Relaxed structures from a DFT study of an N vacancy near the interface of SiO2 on the polar faces of GaN

They can include metastable forms and reference structures, such as a clean host or a free molecule. Learned potentials proposed many of the starting structures, and made any amorphous part.

A periodic cell (Ga79H6N74O73Si33, charge -1), relaxed in r2SCAN:
265
Lattice="11.4786 0 0 -0.4415 11.4701 0 0.483 -0.349 25.1699" pbc="T T T"
N 2.303 8.886 0.419
N 8.463 7.243 0.486
N 4.599 11.151 0.585
N 9.381 4.218 0.675
N 6.253 4.918 0.724
N 3.228 5.768 0.696
N 0.121 6.514 0.698
N 5.413 8.049 0.668
N 1.894 0.503 0.839
N 1.019 3.506 0.829
N 10.715 9.607 0.804
N 7.723 10.392 0.811
N 10.319 1.231 0.883
N 7.201 1.963 0.877
N 4.118 2.763 0.953
Ga 8.018 5.471 1.25
Ga 1.887 7.097 1.244
Ga 10.259 7.776 1.231
Ga 4.078 9.387 1.206
Ga 3.728 0.923 1.34
Ga 11.124 4.771 1.34
Ga 7.201 8.588 1.308
Ga 1.034 10.131 1.308
Ga 6.763 0.152 1.371
Ga 8.979 2.47 1.423
Ga 2.769 4.034 1.43
Ga 5.003 6.24 1.359
Ga 0.566 1.745 1.489
Ga 5.889 3.226 1.516
Ga 9.454 10.932 1.468
N 8.066 5.536 3.233
N 1.916 7.087 3.216
N 10.263 7.821 3.214
N 4.103 9.359 3.203
N 6.759 0.164 3.327
N 3.694 0.933 3.317
N 11.151 4.755 3.29
N 4.998 6.295 3.296
N 7.195 8.58 3.254
N 1.039 10.115 3.259
N 0.589 1.72 3.404
N 8.955 2.481 3.37
N 5.882 3.233 3.426
N 2.776 4.019 3.359
N 9.417 10.896 3.385
Ga 3.228 5.814 3.942
Ga 0.139 6.556 3.858
Ga 8.515 7.304 3.91
Ga 5.423 8.088 3.915
Ga 2.361 8.852 3.916
Ga 10.751 9.599 3.908
Ga 1.925 0.425 3.95
Ga 10.291 1.216 4.013
Ga 7.199 1.94 4.012
Ga 4.1 2.722 3.998
Ga 1.006 3.516 3.991
Ga 9.381 4.282 3.952
Ga 6.327 5.039 3.978
Ga 7.641 10.358 3.958
Ga 4.556 11.119 3.957
N 0.164 6.546 5.807
N 10.766 9.639 5.842
N 1.918 0.437 5.895
N 7.188 1.952 5.947
N 4.105 2.736 5.943
N 1.008 3.504 5.919
N 9.379 4.29 5.898
N 6.322 5.045 5.921
N 3.248 5.808 5.883
N 8.529 7.325 5.861
N 5.442 8.084 5.883
N 2.369 8.859 5.873
N 7.642 10.364 5.905
N 4.564 11.126 5.918
N 10.29 1.216 5.952
Ga 10.329 7.843 6.426
Ga 2.771 4.036 6.54
Ga 11.154 4.785 6.518
Ga 1.913 7.071 6.504
Ga 1.042 10.129 6.533
Ga 9.414 10.873 6.53
Ga 6.774 0.164 6.589
Ga 3.675 0.936 6.551
Ga 0.6 1.709 6.557
Ga 8.95 2.503 6.553
Ga 5.884 3.261 6.575
Ga 8.072 5.566 6.587
Ga 5.001 6.308 6.584
Ga 7.207 8.585 6.558
Ga 4.131 9.344 6.574
N 10.405 7.884 8.313
N 1.936 7.069 8.437
N 6.788 0.162 8.546
N 3.677 0.945 8.497
N 0.607 1.7 8.511
N 8.928 2.513 8.479
N 5.881 3.273 8.523
N 2.745 4.047 8.467
N 11.138 4.773 8.454
N 8.053 5.592 8.542
N 5.004 6.297 8.547
N 7.219 8.578 8.514
N 4.149 9.339 8.543
N 1.069 10.154 8.492
N 9.415 10.876 8.473
Ga 10.257 1.225 9.043
Ga 0.164 6.562 9.026
Ga 4.075 2.774 9.066
Ga 0.987 3.519 9.123
Ga 8.653 7.379 9.122
Ga 2.343 8.828 9.131
Ga 10.782 9.641 9.093
Ga 4.564 11.158 9.139
Ga 1.939 0.438 9.198
Ga 7.186 1.973 9.175
Ga 9.362 4.295 9.166
Ga 3.222 5.806 9.184
Ga 5.49 8.049 9.229
Ga 7.683 10.332 9.224
Ga 6.307 5.037 9.282
N 10.211 1.25 10.941
N 3.984 2.79 10.944
N 0.066 6.593 10.942
N 7.134 1.941 11.126
N 0.901 3.496 11.087
N 9.269 4.327 11.083
N 3.139 5.807 11.101
Ga 10.015 7.779 11.09
N 2.33 8.828 11.072
N 10.774 9.597 11.083
N 4.528 11.161 11.116
N 5.439 8.043 11.243
N 7.721 10.26 11.178
N 1.927 0.438 11.27
N 6.188 4.98 11.302
Ga 0.476 1.674 11.517
Ga 4.094 9.35 11.478
Ga 11.057 4.843 11.638
Ga 6.81 0.111 11.743
Ga 3.752 1.074 11.744
Ga 5.721 3.126 11.736
Ga 9.492 10.923 11.688
Ga 8.9 2.519 11.757
Ga 2.68 4.029 11.768
Ga 1.776 7.048 11.81
Ga 1.028 10.053 11.887
Ga 7.922 5.642 12.015
Ga 4.834 6.272 11.96
Ga 7.256 8.366 12.113
O 4.848 2.035 13.202
O 10.782 0.048 13.26
H 2.654 3.913 13.288
H 1.661 6.977 13.322
O 11.072 5.208 13.403
O 6.585 -0.12 13.496
O 8.987 1.969 13.488
O 8.392 4.94 13.612
O 1.427 9.724 13.622
O 4.73 6.306 13.799
O 7.251 8.955 13.835
Si 9.781 0.824 14.308
Si 9.79 5.239 14.355
Si 6.959 10.394 14.501
Si 4.915 2.412 14.805
O 6.075 3.562 14.887
O 3.154 8.066 14.929
Si 2.329 9.461 14.912
O 3.453 10.646 14.934
O 8.344 11.159 14.927
Si 3.874 6.629 15.134
O 9.68 6.673 15.166
O 3.46 2.935 15.267
O 2.718 5.479 15.359
O 10.646 1.527 15.491
O 9.961 4.122 15.492
O 5.309 1.195 15.78
O 5.969 10.253 15.794
O 0.94 3.416 15.852
Si 2.447 3.994 15.951
O 7.405 5.728 16.012
Si 4.598 11.082 15.999
Si 10.881 2.994 16.141
Si 6.812 4.206 16.187
O 1.478 9.523 16.274
Si 8.597 6.815 16.353
O 4.757 6.708 16.54
O 8.244 8.396 16.598
O 7.859 3.141 16.807
O 10.469 9.856 16.875
O 5.636 4.373 17.302
O 2.733 4.041 17.521
Si 0.469 9.579 17.5
Si 8.988 9.554 17.467
O 4.032 10.797 17.488
O 10.344 2.959 17.695
O 8.05 10.857 17.712
Si 5.288 5.864 17.845
O 9.164 6.35 17.81
Si 8.771 3.031 18.152
O 0.515 8.171 18.329
O 0.907 10.793 18.507
O 6.638 6.363 18.651
Si 2.77 4.823 18.91
O 4.106 5.75 18.949
Si 4.756 -0.217 19.011
Si 7.91 0.165 19.025
O 8.404 1.695 18.97
Si 8.173 5.891 19.015
O 9.334 9.079 18.99
O 6.321 0.104 19.126
O 8.377 4.281 19.124
O 1.47 5.77 19.099
O 3.953 1.166 19.292
Si 0.991 7.24 19.568
Si 1.124 -0.188 20.044
O 2.811 3.631 19.985
O 3.89 10.035 20.01
O 1.622 1.326 20.342
Si 3.076 2.078 20.31
O 2.268 7.94 20.268
Si 9.39 10.014 20.32
O 8.625 6.569 20.411
O 8.043 10.898 20.361
O 10.594 11.095 20.376
O 11.252 7.019 20.635
Si 2.778 9.317 20.944
O 1.514 10.324 21.045
Si 9.791 7.295 21.264
O 9.555 8.889 21.452
O 3.934 2.201 21.674
O 5.349 0.055 22.311
O 3.218 8.939 22.467
Si 4.834 1.491 22.791
O 9.656 6.727 22.804
O 5.737 8.982 23.384
O 4.921 4.485 23.486
O 11.074 4.6 23.52
O 2.332 5.079 23.537
O 1.095 7.681 23.511
O 9.786 2.248 23.589
O 6.053 2.254 23.55
O 8.363 4.421 23.606
O 6.982 6.59 23.637
O 1.134 1.224 23.715
O 7.795 -0.222 23.769
O 4.289 6.929 23.779
Si 2.27 8.729 23.782
O 8.345 8.664 23.787
Ga 5.608 10.722 23.758
O 9.922 10.684 23.795
O 3.714 1.047 23.948
Ga 6.606 4.022 23.949
Ga 0.761 5.921 23.909
Si 8.537 7.078 23.916
O 1.635 10.233 23.867
Si 9.795 3.787 24.022
Ga 10.868 0.923 24.083
Si 3.784 5.405 24.071
Si 5.742 7.584 24.069
Si 8.455 10.198 24.211
Si 2.318 0.31 24.253
H 7.654 1.583 25.02
H 1.516 3.1 24.976
H 11.147 9.379 24.958
H 4.68 2.439 25.108

A periodic cell (Ga79H6N74O73Si33, charge -4, net moment 1 μB), relaxed in r2SCAN:
265
Lattice="11.4786 0 0 -0.4415 11.4701 0 0.483 -0.349 25.1699" pbc="T T T"
N 2.304 8.894 0.39
N 8.472 7.251 0.467
N 5.421 8.061 0.648
N 4.611 11.16 0.566
N 9.391 4.227 0.654
N 6.262 4.923 0.707
N 3.237 5.772 0.68
N 0.128 6.521 0.686
N 1.9 0.512 0.824
N 1.026 3.515 0.823
N 10.725 9.619 0.792
N 7.735 10.404 0.79
N 10.328 1.239 0.874
N 7.212 1.97 0.861
N 4.125 2.767 0.943
Ga 10.269 7.787 1.24
Ga 4.08 9.396 1.21
Ga 8.028 5.482 1.255
Ga 1.895 7.106 1.253
Ga 7.21 8.597 1.314
Ga 1.045 10.136 1.321
Ga 6.772 0.16 1.378
Ga 3.737 0.926 1.352
Ga 8.987 2.482 1.428
Ga 2.778 4.043 1.437
Ga 11.131 4.782 1.351
Ga 5.012 6.25 1.359
Ga 0.575 1.755 1.497
Ga 5.897 3.231 1.515
Ga 9.463 10.937 1.476
N 8.076 5.543 3.224
N 1.919 7.094 3.213
N 10.27 7.829 3.208
N 7.205 8.589 3.247
N 4.111 9.366 3.194
N 6.77 0.173 3.32
N 3.702 0.941 3.312
N 11.16 4.768 3.289
N 5.005 6.303 3.285
N 1.044 10.124 3.261
N 0.598 1.732 3.401
N 8.966 2.49 3.362
N 5.892 3.239 3.415
N 2.784 4.029 3.357
N 9.427 10.904 3.382
Ga 0.141 6.571 3.887
Ga 8.524 7.312 3.925
Ga 5.434 8.096 3.929
Ga 2.371 8.858 3.925
Ga 10.756 9.599 3.933
Ga 1.934 0.434 3.964
Ga 10.301 1.224 4.026
Ga 7.212 1.949 4.02
Ga 4.11 2.731 4.007
Ga 1.013 3.53 4.007
Ga 9.391 4.292 3.968
Ga 6.335 5.047 3.984
Ga 3.236 5.828 3.955
Ga 7.65 10.363 3.975
Ga 4.567 11.123 3.966
N 0.162 6.565 5.826
N 1.927 0.447 5.897
N 7.205 1.958 5.944
N 4.115 2.743 5.94
N 1.016 3.518 5.928
N 9.395 4.295 5.899
N 6.327 5.048 5.912
N 3.252 5.82 5.888
N 8.536 7.327 5.859
N 5.459 8.088 5.88
N 2.383 8.863 5.87
N 10.772 9.635 5.857
N 7.659 10.37 5.906
N 4.579 11.132 5.914
N 10.305 1.226 5.952
Ga 11.16 4.806 6.549
Ga 1.913 7.082 6.533
Ga 10.312 7.847 6.502
Ga 1.055 10.131 6.543
Ga 6.792 0.166 6.602
Ga 3.689 0.939 6.56
Ga 0.61 1.721 6.575
Ga 8.965 2.512 6.573
Ga 5.899 3.267 6.586
Ga 2.785 4.047 6.55
Ga 8.079 5.574 6.611
Ga 5.014 6.318 6.598
Ga 7.227 8.586 6.599
Ga 4.149 9.345 6.587
Ga 9.428 10.881 6.553
N 10.359 7.889 8.381
N 6.806 0.169 8.543
N 3.692 0.947 8.496
N 0.624 1.721 8.523
N 8.948 2.511 8.491
N 5.889 3.263 8.521
N 2.763 4.06 8.47
N 11.146 4.803 8.477
N 8.05 5.566 8.526
N 5.014 6.303 8.544
N 1.928 7.082 8.459
N 7.234 8.591 8.519
N 4.168 9.342 8.539
N 1.094 10.158 8.478
N 9.44 10.894 8.476
Ga 10.275 1.228 9.075
Ga 4.087 2.777 9.068
Ga 1 3.553 9.128
Ga 0.13 6.616 9.102
Ga 2.368 8.841 9.142
Ga 10.797 9.632 9.118
Ga 4.588 11.155 9.14
Ga 1.951 0.437 9.196
Ga 7.203 1.97 9.187
Ga 9.362 4.309 9.179
Ga 3.236 5.828 9.193
Ga 7.713 10.325 9.249
Ga 6.321 5.038 9.284
Ga 5.535 8.05 9.264
Ga 8.624 7.359 9.384
N 3.991 2.781 10.943
N 10.259 1.294 10.976
N 0.079 6.651 11.001
N 10.891 9.735 11.03
N 7.156 1.94 11.139
N 0.933 3.548 11.083
N 9.293 4.322 11.093
N 3.171 5.823 11.106
N 2.382 8.849 11.083
N 4.566 11.161 11.113
N 5.493 8.033 11.242
N 7.788 10.331 11.177
N 1.972 0.48 11.271
N 6.157 4.927 11.286
Ga 0.53 1.73 11.492
Ga 4.175 9.329 11.475
Ga 11.067 4.896 11.638
Ga 10.076 7.951 11.572
Ga 6.858 0.088 11.741
Ga 3.784 1.064 11.727
Ga 5.731 3.112 11.71
Ga 9.548 10.94 11.685
Ga 8.923 2.529 11.774
Ga 2.714 4.053 11.76
Ga 1.81 7.066 11.806
Ga 1.092 10.097 11.85
Ga 4.894 6.301 11.938
Ga 7.89 5.645 11.957
Ga 7.646 8.144 12.265
O 4.841 2.022 13.212
O 10.758 0.007 13.317
H 2.679 3.931 13.282
H 1.725 6.982 13.325
O 11.095 5.116 13.44
O 6.581 -0.125 13.506
O 8.972 1.955 13.514
O 8.392 4.9 13.588
O 1.427 9.727 13.612
O 4.704 6.287 13.805
O 7.205 8.918 13.888
Si 9.755 0.798 14.321
Si 9.776 5.201 14.331
Si 6.944 10.369 14.495
Si 4.898 2.403 14.795
O 6.053 3.556 14.903
Si 2.323 9.462 14.892
O 3.438 10.654 14.938
O 3.151 8.072 14.977
O 8.312 11.15 14.973
Si 3.861 6.623 15.125
O 9.674 6.64 15.163
O 3.444 2.927 15.277
O 2.696 5.482 15.392
O 10.611 1.51 15.526
O 9.932 4.122 15.524
O 5.288 1.201 15.8
O 5.955 10.252 15.809
O 0.919 3.403 15.876
Si 2.427 3.985 15.945
O 7.385 5.719 16.025
Si 4.591 11.082 15.988
Si 10.854 2.984 16.143
Si 6.799 4.196 16.186
Si 8.593 6.796 16.335
O 1.463 9.534 16.261
O 4.742 6.693 16.55
O 8.239 8.378 16.602
O 7.839 3.129 16.821
O 10.452 9.866 16.87
O 5.636 4.36 17.322
Si 8.969 9.554 17.448
O 2.727 4.015 17.522
Si 0.457 9.587 17.478
O 4.017 10.793 17.483
O 10.33 2.954 17.714
O 8.029 10.852 17.717
Si 5.277 5.853 17.844
O 9.15 6.337 17.806
Si 8.757 3.026 18.157
O 0.503 8.18 18.316
O 0.895 10.8 18.491
O 6.621 6.359 18.663
Si 2.756 4.81 18.898
Si 4.736 -0.214 18.997
Si 7.891 0.161 19.026
O 8.384 1.691 18.982
O 4.096 5.73 18.956
Si 8.16 5.888 19.009
O 9.319 9.081 18.975
O 6.303 0.099 19.133
O 8.361 4.277 19.133
O 1.459 5.768 19.069
O 3.941 1.178 19.265
Si 0.983 7.238 19.544
Si 1.109 -0.198 20.031
O 2.774 3.626 19.986
O 3.857 10.05 20.003
O 2.27 7.927 20.237
Si 3.072 2.076 20.303
Si 9.38 10.014 20.304
O 10.573 11.111 20.345
O 1.627 1.305 20.35
O 8.619 6.575 20.399
O 8.027 10.888 20.359
O 11.245 7.011 20.609
Si 2.758 9.305 20.933
O 1.468 10.282 21.021
Si 9.79 7.294 21.254
O 9.573 8.891 21.429
O 3.958 2.202 21.644
O 5.343 0.048 22.309
O 3.209 8.924 22.442
Si 4.844 1.492 22.781
O 9.654 6.731 22.785
O 5.745 8.984 23.349
O 6.07 2.259 23.513
O 4.924 4.482 23.468
O 11.077 4.62 23.489
O 2.342 5.099 23.509
O 1.089 7.695 23.483
O 9.815 2.263 23.555
O 8.369 4.411 23.571
O 6.994 6.603 23.616
O 7.803 -0.225 23.729
O 1.14 1.229 23.689
O 4.307 6.928 23.754
Si 2.268 8.737 23.778
O 8.364 8.678 23.756
O 1.657 10.254 23.827
Ga 5.614 10.72 23.765
O 9.928 10.702 23.762
O 3.709 1.08 23.924
Ga 0.769 5.932 23.916
Si 8.546 7.093 23.913
Si 9.805 3.798 24.009
Ga 6.613 4.026 23.952
Ga 10.877 0.935 24.091
Si 3.793 5.41 24.064
Si 5.752 7.594 24.059
Si 2.324 0.324 24.247
Si 8.467 10.21 24.199
H 11.158 9.388 24.946
H 7.667 1.589 25.005
H 1.523 3.11 24.97
H 4.674 2.444 25.099

A periodic cell (Ga79H6N74O73Si33, charge +3), relaxed in r2SCAN:
265
Lattice="11.4786 0 0 -0.4415 11.4701 0 0.483 -0.349 25.1699" pbc="T T T"
N 8.465 7.247 0.526
N 2.308 8.891 0.45
N 4.604 11.16 0.609
N 9.389 4.23 0.724
N 3.23 5.782 0.741
N 0.125 6.525 0.74
N 5.418 8.059 0.703
N 6.255 4.931 0.765
N 10.72 9.609 0.842
N 1.897 0.505 0.865
N 10.324 1.234 0.921
N 7.205 1.975 0.909
N 1.022 3.519 0.869
N 7.732 10.397 0.853
N 4.121 2.777 0.985
Ga 4.08 9.397 1.21
Ga 3.733 0.933 1.333
Ga 8.021 5.478 1.269
Ga 1.889 7.11 1.265
Ga 10.26 7.781 1.25
Ga 7.206 8.595 1.323
Ga 1.041 10.135 1.318
Ga 6.768 0.16 1.372
Ga 8.986 2.477 1.435
Ga 2.773 4.048 1.45
Ga 11.13 4.785 1.368
Ga 5.006 6.252 1.378
Ga 0.574 1.753 1.498
Ga 5.893 3.237 1.532
Ga 9.463 10.937 1.491
N 4.106 9.37 3.236
N 3.697 0.948 3.338
N 11.16 4.776 3.345
N 8.073 5.549 3.281
N 5.001 6.31 3.337
N 1.913 7.099 3.267
N 10.265 7.828 3.263
N 7.204 8.587 3.293
N 1.039 10.122 3.298
N 6.767 0.176 3.353
N 0.598 1.737 3.433
N 8.965 2.493 3.405
N 2.782 4.037 3.399
N 9.429 10.9 3.429
N 5.888 3.248 3.459
Ga 1.931 0.437 3.941
Ga 0.138 6.577 3.891
Ga 8.521 7.314 3.93
Ga 5.429 8.104 3.915
Ga 2.366 8.865 3.925
Ga 10.755 9.597 3.93
Ga 4.56 11.134 3.943
Ga 10.302 1.227 4.008
Ga 7.207 1.952 4.005
Ga 4.104 2.734 3.99
Ga 1.014 3.53 3.998
Ga 9.388 4.292 3.961
Ga 6.331 5.053 3.981
Ga 3.231 5.833 3.951
Ga 7.646 10.368 3.955
N 1.921 0.449 5.916
N 9.393 4.298 5.944
N 3.252 5.835 5.93
N 0.155 6.577 5.897
N 8.53 7.332 5.926
N 5.451 8.105 5.92
N 2.374 8.873 5.92
N 10.764 9.621 5.907
N 7.649 10.374 5.934
N 4.566 11.146 5.934
N 10.305 1.225 5.977
N 7.199 1.972 5.965
N 4.11 2.756 5.963
N 1.02 3.525 5.958
N 6.329 5.064 5.961
Ga 3.679 0.957 6.527
Ga 0.612 1.725 6.538
Ga 8.962 2.503 6.535
Ga 5.888 3.273 6.548
Ga 2.788 4.055 6.527
Ga 11.166 4.798 6.519
Ga 1.919 7.092 6.519
Ga 10.303 7.85 6.498
Ga 1.042 10.147 6.519
Ga 9.422 10.886 6.513
Ga 6.776 0.184 6.553
Ga 8.083 5.565 6.582
Ga 5.011 6.335 6.572
Ga 7.211 8.603 6.558
Ga 4.14 9.369 6.555
N 6.79 0.192 8.532
N 3.68 0.978 8.502
N 0.63 1.727 8.535
N 8.949 2.501 8.496
N 5.888 3.294 8.531
N 2.776 4.083 8.491
N 11.161 4.789 8.507
N 1.931 7.098 8.521
N 10.321 7.87 8.483
N 1.055 10.17 8.512
N 9.431 10.888 8.481
N 8.082 5.562 8.61
N 5.028 6.338 8.592
N 7.229 8.601 8.571
N 4.16 9.372 8.569
Ga 10.291 1.221 9.017
Ga 0.152 6.571 9.032
Ga 7.189 1.992 9.127
Ga 4.093 2.792 9.05
Ga 1.034 3.537 9.092
Ga 9.41 4.248 9.133
Ga 2.361 8.896 9.086
Ga 10.777 9.667 9.113
Ga 4.573 11.2 9.1
Ga 1.955 0.453 9.162
Ga 6.311 5.044 9.23
Ga 3.26 5.823 9.162
Ga 8.563 7.349 9.159
Ga 5.491 8.1 9.228
Ga 7.687 10.394 9.166
N 10.306 1.219 10.94
N 4.024 2.85 10.952
N 0.096 6.609 11.041
N 7.15 2.018 11.11
N 0.99 3.531 11.101
N 9.431 4.182 11.126
N 2.344 8.91 11.093
N 10.775 9.588 11.109
N 7.727 10.454 11.119
N 4.531 11.238 11.082
N 3.226 5.864 11.169
Ga 10.037 7.804 11.242
N 1.957 0.453 11.294
N 6.276 5.04 11.338
N 5.462 8.14 11.303
Ga 0.556 1.711 11.45
Ga 1.867 7.131 11.458
Ga 4.094 9.459 11.506
Ga 11.177 4.827 11.622
Ga 6.765 0.254 11.736
Ga 3.756 1.116 11.731
Ga 8.967 2.367 11.707
Ga 5.739 3.158 11.749
Ga 9.519 10.928 11.698
Ga 2.757 4.054 11.79
Ga 8.075 5.298 11.82
Ga 0.998 10.106 11.93
Ga 4.942 6.357 12.03
Ga 6.938 9.042 12.165
O 4.916 1.974 13.174
O 8.952 5.993 13.216
O 10.665 -0.057 13.33
H 2.685 3.963 13.311
O 6.087 10.699 13.253
O 8.805 1.836 13.431
O 11.46 5.386 13.524
O 1.305 9.604 13.628
O 4.836 6.268 13.836
O 7.537 8.774 13.857
H 0.612 4.855 14.06
Si 9.664 0.771 14.313
Si 9.975 5.538 14.368
Si 6.978 10.157 14.561
O 3.05 7.947 14.679
Si 4.949 2.366 14.79
O 6.113 3.534 14.798
Si 2.268 9.371 14.893
O 3.408 10.544 14.909
O 8.167 11.178 14.945
O 9.874 4.066 14.985
Si 3.885 6.613 15.107
O 3.484 2.878 15.268
O 2.753 5.425 15.286
O 10.543 1.567 15.422
O 9.981 6.697 15.463
O 5.371 1.074 15.646
O 0.862 3.549 15.55
O 5.887 10.063 15.74
O 7.562 5.718 15.816
Si 10.793 3.08 15.933
Si 2.433 3.952 15.903
Si 4.562 10.986 15.98
Si 6.829 4.253 16.095
O 1.495 9.366 16.285
Si 8.655 6.821 16.426
O 4.717 6.805 16.51
O 8.262 8.391 16.573
O 7.848 3.183 16.723
O 10.489 9.825 16.857
O 5.606 4.47 17.124
O 10.301 3.232 17.471
O 2.525 3.99 17.478
Si 0.476 9.514 17.519
Si 9.015 9.544 17.478
O 4.037 10.787 17.476
O 8.05 10.828 17.654
Si 5.232 5.904 17.801
O 9.106 6.33 17.883
Si 8.761 3.086 18.075
O 0.476 8.113 18.338
O 0.934 10.743 18.486
O 6.585 6.356 18.61
O 8.523 1.686 18.808
O 4.021 5.701 18.831
Si 2.684 4.775 18.886
Si 4.79 -0.238 19.019
O 6.354 0.144 19.049
Si 7.946 0.181 18.963
O 9.327 9.062 18.989
O 8.291 4.257 19.099
O 1.412 5.731 19.136
Si 8.098 5.874 19.075
O 3.972 1.128 19.304
Si 0.96 7.215 19.606
O 2.833 3.586 19.934
Si 1.153 -0.22 20.03
O 3.948 9.987 19.991
O 1.619 1.306 20.303
Si 3.081 2.042 20.316
O 2.257 7.925 20.255
Si 9.387 10.007 20.324
O 8.073 10.944 20.308
O 10.628 11.038 20.365
O 8.561 6.54 20.458
O 11.204 7.022 20.654
Si 2.812 9.29 20.935
O 1.574 10.327 21.028
Si 9.745 7.288 21.295
O 9.477 8.88 21.457
O 3.914 2.193 21.687
O 5.346 0.066 22.32
O 3.228 8.909 22.461
Si 4.832 1.502 22.809
O 9.642 6.725 22.831
O 5.732 8.989 23.414
O 4.921 4.491 23.529
O 1.098 7.685 23.541
O 6.054 2.264 23.567
O 9.774 2.252 23.649
O 11.078 4.606 23.563
O 2.33 5.074 23.585
O 1.136 1.227 23.748
O 8.369 4.443 23.662
O 6.974 6.588 23.673
O 7.802 -0.218 23.812
O 4.281 6.94 23.822
Si 2.285 8.724 23.785
O 8.34 8.659 23.836
Ga 5.616 10.733 23.759
O 9.931 10.678 23.834
Ga 0.764 5.928 23.934
Si 8.529 7.071 23.95
O 1.668 10.235 23.879
O 3.724 1.059 23.981
Ga 6.609 4.029 23.966
Ga 10.87 0.923 24.103
Si 9.799 3.795 24.061
Si 3.782 5.413 24.105
Si 5.739 7.59 24.095
Si 8.461 10.196 24.242
Si 2.327 0.313 24.268
H 1.518 3.125 25.013
H 11.148 9.379 24.994
H 7.661 1.6 25.051
H 4.682 2.463 25.138
